Relaxed surfaces of V3MoN4 (P63/mmc)

Miller indices refer to the conventional cell with roughly a = 2.8 Å, c = 21.3 Å. A slab's termination, or an adsorbate's site, needn't be the most stable one. Unless it was free, the lattice is the bulk crystal's, which may come from another functional.

A (10-10) slab (12 Mo, 48 N and 36 V atoms), relaxed in r2SCAN:
96
Lattice="2.7969 0 0 0 21.3557 0 0 0 28.2349" pbc="T T F"
N 0 14.66 7.42
N 0 17.373 7.42
N 0 12.024 7.51
N 0 20.01 7.51
Mo 1.398 5.339 8.055
V 1.398 13.337 8.104
Mo 1.398 16.017 8.056
V 1.398 18.696 8.104
V 1.398 2.575 8.203
V 1.398 8.103 8.203
V 1.398 10.827 8.156
V 1.398 21.206 8.156
N 0 1.285 8.816
N 0 3.951 8.796
N 0 6.727 8.796
N 0 9.392 8.816
N 1.398 14.634 9.73
N 1.398 17.399 9.73
N 1.398 12.033 9.76
N 1.398 20.001 9.76
Mo 0 5.339 10.423
V 0 2.598 10.492
V 0 8.08 10.492
V 0 10.68 10.497
V 0 13.293 10.54
Mo 0 16.017 10.51
V 0 18.741 10.54
V 0 21.353 10.497
N 1.398 1.339 11.279
N 1.398 3.955 11.26
N 1.398 6.722 11.26
N 1.398 9.339 11.279
N 0 12.027 12.139
N 0 14.629 12.141
N 0 17.405 12.141
N 0 20.006 12.139
V 1.398 2.602 12.883
Mo 1.398 5.339 12.867
V 1.398 8.076 12.883
V 1.398 10.68 12.916
V 1.398 13.281 12.943
Mo 1.398 16.017 12.945
V 1.398 18.753 12.943
V 1.398 21.353 12.916
N 0 1.343 13.688
N 0 3.947 13.678
N 0 6.731 13.678
N 0 9.335 13.688
N 1.398 12.021 14.548
N 1.398 20.013 14.548
N 1.398 14.625 14.557
N 1.398 17.409 14.557
V 0 0.002 15.32
V 0 2.603 15.293
Mo 0 5.339 15.29
V 0 8.075 15.293
V 0 10.676 15.32
V 0 13.279 15.353
Mo 0 16.017 15.368
V 0 18.754 15.353
N 1.398 1.349 16.097
N 1.398 3.951 16.094
N 1.398 6.727 16.094
N 1.398 9.329 16.097
N 0 12.017 16.957
N 0 14.633 16.976
N 0 17.4 16.976
N 0 20.017 16.957
V 1.398 0.002 17.738
V 1.398 2.615 17.696
Mo 1.398 5.339 17.726
V 1.398 8.063 17.696
V 1.398 10.676 17.738
V 1.398 13.276 17.744
V 1.398 18.758 17.744
Mo 1.398 16.017 17.813
N 0 1.355 18.476
N 0 3.957 18.506
N 0 6.721 18.506
N 0 9.323 18.476
N 1.398 11.963 19.419
N 1.398 14.628 19.44
N 1.398 17.405 19.44
N 1.398 20.07 19.419
V 0 13.252 20.032
V 0 18.781 20.032
V 0 0.15 20.08
V 0 2.66 20.132
V 0 8.018 20.132
V 0 10.528 20.08
Mo 0 5.339 20.18
Mo 0 16.017 20.181
N 1.398 1.346 20.726
N 1.398 9.332 20.726
N 1.398 3.983 20.816
N 1.398 6.695 20.816

A (10-12) slab (12 Mo, 48 N and 36 V atoms), relaxed in r2SCAN:
96
Lattice="2.7969 0 0 0 21.895 0 0 0 28.7392" pbc="T T F"
Mo 0 6.431 7.338
N 0 13.341 7.646
N 1.398 7.832 7.847
V 0 3.7 8.047
V 1.398 14.576 8.071
N 1.398 21.542 8.201
N 1.398 5.164 8.31
V 1.398 12.146 8.52
V 0 0.975 8.588
N 1.398 18.91 8.648
N 1.398 2.521 8.878
V 0 20.396 9.048
V 1.398 9.459 9.096
N 1.398 16.197 9.183
N 0 10.863 9.443
Mo 0 17.748 9.566
Mo 1.398 6.817 9.65
N 1.398 13.689 9.849
N 0 8.33 10.169
V 1.398 4.162 10.277
V 0 15.12 10.329
N 0 0.119 10.392
V 1.398 1.611 10.817
N 0 5.634 10.756
V 0 12.535 10.833
N 0 19.454 10.907
N 0 3.088 11.306
V 0 10.008 11.413
V 1.398 20.953 11.421
N 0 16.763 11.531
N 1.398 11.403 11.893
Mo 0 7.336 12.026
Mo 1.398 18.278 11.976
N 0 14.215 12.15
N 1.398 8.87 12.503
V 0 4.666 12.617
V 1.398 15.623 12.64
N 1.398 0.649 12.712
N 1.398 6.154 13.114
V 0 2.131 13.189
V 1.398 13.081 13.206
N 1.398 19.997 13.266
N 1.398 3.612 13.669
V 1.398 10.534 13.755
V 0 21.493 13.767
N 1.398 17.289 13.882
N 0 11.935 14.251
Mo 1.398 7.87 14.382
Mo 0 18.818 14.357
N 1.398 14.753 14.489
N 0 9.4 14.858
V 1.398 5.196 14.973
V 0 16.154 14.985
N 0 1.181 15.071
N 0 6.692 15.474
V 0 13.608 15.534
V 1.398 2.663 15.551
N 0 20.534 15.625
N 0 4.145 16.027
V 1.398 0.127 16.122
V 0 11.066 16.099
N 0 17.818 16.237
N 1.398 12.473 16.589
Mo 1.398 19.353 16.714
Mo 0 8.41 16.763
N 0 15.285 16.847
N 1.398 9.925 17.209
V 0 5.735 17.319
V 1.398 16.68 17.327
N 1.398 1.705 17.434
N 1.398 7.235 17.832
V 0 3.182 17.923
V 1.398 14.154 17.907
N 1.398 21.055 17.984
N 1.398 4.675 18.348
V 1.398 11.569 18.41
V 0 0.631 18.463
N 1.398 18.358 18.57
N 0 12.999 18.89
Mo 0 19.871 19.089
Mo 1.398 8.941 19.173
N 1.398 15.826 19.297
N 0 10.492 19.557
V 0 17.229 19.644
V 1.398 6.293 19.691
N 0 2.273 19.862
N 0 7.779 20.091
V 1.398 3.819 20.151
V 0 14.542 20.22
N 0 21.524 20.43
N 0 5.147 20.539
V 1.398 1.093 20.693
V 0 12.112 20.669
N 0 18.856 20.893
N 1.398 13.347 21.094
Mo 1.398 20.258 21.401

A (10-14) slab (12 Mo, 48 N and 36 V atoms), relaxed in r2SCAN:
96
Lattice="2.7969 0 0 0 23.4384 0 0 0 28.1149" pbc="T T F"
N 1.398 16.827 7.474
V 0 6.612 7.615
V 0 18.127 7.644
N 1.398 7.947 7.771
N 0 19.923 8.423
N 1.398 2.542 8.551
N 1.398 5.529 8.646
Mo 1.398 9.875 8.585
V 0 15.827 8.559
Mo 1.398 21.491 8.572
V 0 3.968 8.685
N 0 11.373 8.757
N 1.398 23.391 9.416
V 0 1.608 9.576
N 0 17.594 9.562
V 1.398 7.39 9.708
V 0 13.295 9.655
N 1.398 14.745 9.72
V 1.398 19.101 9.748
N 0 8.919 9.892
N 0 3.44 10.598
N 1.398 20.96 10.594
V 1.398 4.996 10.729
Mo 0 22.554 10.726
Mo 0 10.825 10.754
V 1.398 16.669 10.755
N 0 6.53 10.928
N 1.398 12.413 10.936
N 0 1.052 11.62
N 1.398 18.584 11.708
V 1.398 2.614 11.82
V 1.398 14.309 11.82
V 0 8.35 11.892
V 0 20.07 11.909
N 0 15.773 12.019
N 1.398 9.889 12.082
N 1.398 4.428 12.776
N 0 21.963 12.792
Mo 1.398 0.12 12.943
V 0 5.977 12.956
Mo 1.398 11.82 12.97
V 0 17.692 12.972
N 1.398 7.517 13.131
N 0 13.416 13.122
N 1.398 2.052 13.838
N 0 19.594 13.893
V 0 3.611 14.022
V 0 15.301 14.015
V 1.398 9.326 14.094
V 1.398 21.074 14.1
N 1.398 16.781 14.222
N 0 10.884 14.278
N 0 5.419 14.984
N 1.398 22.959 14.993
Mo 0 1.116 15.145
V 1.398 18.683 15.143
V 1.398 6.959 15.16
Mo 0 12.817 15.173
N 0 8.508 15.34
N 1.398 14.412 15.323
N 0 3.048 16.033
N 1.398 20.602 16.096
V 1.398 4.587 16.223
V 1.398 16.305 16.206
V 0 10.323 16.295
V 0 22.066 16.295
N 0 17.791 16.407
N 1.398 11.884 16.495
N 0 0.524 17.179
N 1.398 6.407 17.187
Mo 1.398 2.111 17.362
V 0 7.94 17.386
Mo 1.398 13.821 17.389
V 0 19.705 17.36
N 1.398 9.496 17.517
N 0 15.415 17.522
N 1.398 4.017 18.223
V 0 5.546 18.407
V 0 17.273 18.367
N 0 21.63 18.395
V 1.398 11.328 18.54
V 1.398 23.08 18.461
N 1.398 18.781 18.553
N 0 12.984 18.7
N 1.398 1.563 19.358
V 1.398 8.968 19.431
Mo 0 3.062 19.53
N 0 7.408 19.469
Mo 0 14.884 19.544
N 0 10.394 19.564
V 1.398 20.548 19.556
N 1.398 16.452 19.693
N 0 4.989 20.344
V 1.398 6.324 20.501
V 1.398 18.249 20.472
N 0 19.549 20.642

A (10-18) slab (12 Mo, 48 N and 36 V atoms), relaxed in r2SCAN:
96
Lattice="2.7969 0 0 0 28.7966 0 0 0 24.2306" pbc="T T F"
N 0 19.977 7.329
N 0 12.849 7.436
N 1.398 23.605 7.42
N 1.398 16.288 7.45
Mo 1.398 18.489 7.594
V 0 22.271 7.641
Mo 1.398 4.087 7.669
V 0 7.861 7.697
V 0 0.477 7.838
V 1.398 11.545 7.76
V 0 14.932 7.762
V 1.398 25.771 7.758
N 1.398 6.214 7.86
N 0 9.879 7.936
N 0 2.504 7.962
N 1.398 27.815 7.956
N 0 18.008 9.125
N 1.398 21.685 9.106
N 0 25.253 9.149
N 1.398 14.496 9.173
Mo 0 5.778 9.377
V 1.398 9.479 9.362
V 1.398 16.489 9.443
Mo 0 20.104 9.365
V 1.398 23.771 9.396
V 0 27.323 9.419
V 1.398 2.128 9.475
V 0 12.993 9.471
N 1.398 4.191 9.722
N 0 7.911 9.7
N 0 0.628 9.783
N 1.398 11.476 9.755
N 0 16.095 10.902
N 1.398 19.625 10.923
N 0 23.309 10.9
N 1.398 26.873 10.938
V 1.398 0.171 11.237
Mo 1.398 7.416 11.203
V 0 11.075 11.213
V 1.398 14.598 11.243
V 0 18.109 11.223
Mo 1.398 21.735 11.213
V 0 25.406 11.202
V 0 3.751 11.253
N 1.398 2.281 11.515
N 0 5.833 11.528
N 1.398 9.538 11.492
N 0 13.079 11.573
N 1.398 17.699 12.659
N 0 21.24 12.739
N 1.398 24.946 12.703
N 0 28.498 12.716
V 0 1.811 12.995
V 1.398 5.373 13.03
Mo 0 9.043 13.019
V 1.398 12.669 13.009
V 0 16.18 12.988
V 1.398 19.703 13.018
Mo 0 23.362 13.028
V 1.398 27.027 12.978
N 0 3.905 13.294
N 1.398 7.469 13.332
N 0 11.153 13.309
N 1.398 14.683 13.33
N 1.398 1.354 14.448
N 0 19.302 14.476
N 1.398 22.867 14.532
N 0 26.587 14.509
V 1.398 3.456 14.813
V 0 7.007 14.835
V 0 14.289 14.789
V 1.398 17.785 14.76
V 0 28.65 14.757
Mo 1.398 10.674 14.867
V 0 21.299 14.87
Mo 1.398 25.001 14.855
N 1.398 5.525 15.083
N 0 9.093 15.126
N 1.398 12.77 15.107
N 0 16.282 15.059
N 0 2.963 16.276
N 1.398 20.9 16.296
N 1.398 28.274 16.269
V 1.398 1.505 16.394
N 0 24.565 16.372
V 0 5.007 16.473
V 1.398 15.846 16.47
V 0 19.233 16.471
V 1.398 22.917 16.535
V 1.398 8.507 16.591
Mo 0 12.289 16.637
Mo 0 26.691 16.563
N 0 7.173 16.812
N 0 14.49 16.781
N 1.398 17.929 16.796
N 1.398 10.801 16.902
